Relaxed surfaces of KMgF3 (Pm-3m)

Miller indices refer to the conventional cell with roughly a = 4.0 Å. A slab's termination, or an adsorbate's site, needn't be the most stable one. Unless it was free, the lattice is the bulk crystal's, which may come from another functional.

A (100) slab (12 F, 4 K and 4 Mg atoms), relaxed in r2SCAN with the first 10 atoms held:
20
Lattice="3.9809 0 0 0 3.9809 0 0 0 29.4932" pbc="T T F"
F 1.99 0 11.761
F 0 1.99 11.761
Mg 1.99 1.99 11.761
K 0 0 13.751
F 1.99 1.99 13.751
F 1.99 0 15.742
F 0 1.99 15.742
Mg 1.99 1.99 15.742
K 0 0 17.732
F 1.99 1.99 17.732
F 1.99 0 7.726
F 0 1.99 7.726
Mg 1.99 1.99 7.835
K 0 0 9.713
F 1.99 1.99 9.776
F 1.99 0 19.715
F 0 1.99 19.715
Mg 1.99 1.99 19.736
K 0 0 21.633
F 1.99 1.99 21.707

A (110) slab (36 F, 12 K and 12 Mg atoms), relaxed in r2SCAN:
60
Lattice="5.6298 0 0 0 7.9618 0 0 0 32.4495" pbc="T T F"
F 1.277 1.99 8.005
F 4.353 5.971 8.005
K 0 0 8.973
K 0 3.981 8.973
F 2.815 0 9.213
F 2.815 3.981 9.213
Mg 2.638 1.99 9.284
Mg 2.992 5.971 9.284
F 4.296 1.99 10.4
F 1.334 5.971 10.4
F 1.476 1.99 10.784
F 4.154 5.971 10.784
F 0 0 11.994
K 2.815 0 12.028
Mg 5.597 1.99 11.992
F 0 3.981 11.994
K 2.815 3.981 12.028
Mg 0.033 5.971 11.992
F 4.14 1.99 13.332
F 1.49 5.971 13.332
F 1.322 1.99 13.489
F 4.308 5.971 13.489
K 0 0 14.816
F 2.815 0 14.817
Mg 2.796 1.99 14.819
K 0 3.981 14.816
F 2.815 3.981 14.817
Mg 2.834 5.971 14.819
F 4.256 1.99 16.17
F 1.374 5.971 16.17
F 1.441 1.99 16.28
F 4.189 5.971 16.28
F 0 0 17.632
K 2.815 0 17.634
Mg 5.611 1.99 17.631
F 0 3.981 17.632
K 2.815 3.981 17.634
Mg 0.019 5.971 17.631
F 4.137 1.99 18.96
F 1.493 5.971 18.96
F 1.325 1.99 19.118
F 4.305 5.971 19.118
K 0 0 20.422
K 0 3.981 20.422
F 2.815 0 20.455
Mg 2.782 1.99 20.457
F 2.815 3.981 20.455
Mg 2.847 5.971 20.457
F 4.291 1.99 21.666
F 1.339 5.971 21.666
F 1.481 1.99 22.049
F 4.149 5.971 22.049
F 0 0 23.237
Mg 5.453 1.99 23.165
F 0 3.981 23.237
Mg 0.177 5.971 23.165
K 2.815 0 23.477
K 2.815 3.981 23.477
F 4.092 1.99 24.445
F 1.538 5.971 24.445

A (310) slab (27 F, 9 K and 9 Mg atoms), relaxed in r2SCAN with the first 18 atoms held:
45
Lattice="3.9809 0 0 0 12.5887 0 0 0 28.1487" pbc="T T F"
F 0 3.777 12.186
Mg 1.99 3.777 12.186
K 0 10.071 12.186
F 1.99 1.888 12.815
F 1.99 8.183 12.815
F 0 0 13.445
Mg 1.99 0 13.445
K 0 6.294 13.445
F 1.99 4.406 14.074
F 1.99 10.7 14.074
K 0 2.518 14.704
F 0 8.812 14.704
Mg 1.99 8.812 14.704
F 1.99 0.629 15.333
F 1.99 6.924 15.333
F 0 5.035 15.963
Mg 1.99 5.035 15.963
K 0 11.33 15.963
F 1.99 10.453 7.946
K 0 8.802 8.335
F 1.99 6.922 9.059
K 0 5.075 9.717
Mg 1.99 11.175 9.67
F 0 11.535 9.691
F 1.99 3.158 10.313
F 1.99 9.439 10.452
K 0 1.384 10.934
F 0 7.543 10.941
Mg 1.99 7.526 10.924
F 1.99 12.074 11.464
F 1.99 5.659 11.58
F 1.99 9.502 16.549
F 1.99 3.126 16.721
Mg 1.99 1.213 17.169
K 0 7.606 17.262
F 0 1.356 17.357
F 1.99 5.791 17.775
F 1.99 12.015 17.882
Mg 1.99 10.108 18.402
F 0 10.181 18.459
K 0 3.964 18.79
F 1.99 8.324 19.13
Mg 1.99 6.419 19.645
F 0 6.516 19.71
F 1.99 4.617 20.218

A (210) slab (18 F, 6 K and 6 Mg atoms), relaxed in r2SCAN with the first 15 atoms held:
30
Lattice="3.9809 0 0 0 8.9016 0 0 0 27.132" pbc="T T F"
F 1.99 0 11.341
F 0 4.451 11.341
Mg 1.99 4.451 11.341
F 1.99 2.67 12.231
K 0 7.121 12.231
F 0 0.89 13.121
Mg 1.99 0.89 13.121
F 1.99 5.341 13.121
K 0 3.561 14.011
F 1.99 8.011 14.011
F 1.99 1.78 14.901
F 0 6.231 14.901
Mg 1.99 6.231 14.901
K 0 0 15.791
F 1.99 4.451 15.791
F 1.99 6.948 7.993
K 0 5.355 8.563
F 1.99 3.575 9.579
Mg 1.99 7.876 9.613
F 0 8.257 9.583
K 0 1.92 10.459
F 1.99 6.246 10.587
Mg 1.99 2.653 16.608
F 1.99 7.228 16.589
F 0 2.87 16.801
F 1.99 1.014 17.583
K 0 5.54 17.856
Mg 1.99 8.097 18.356
F 0 8.211 18.395
F 1.99 6.393 19.165
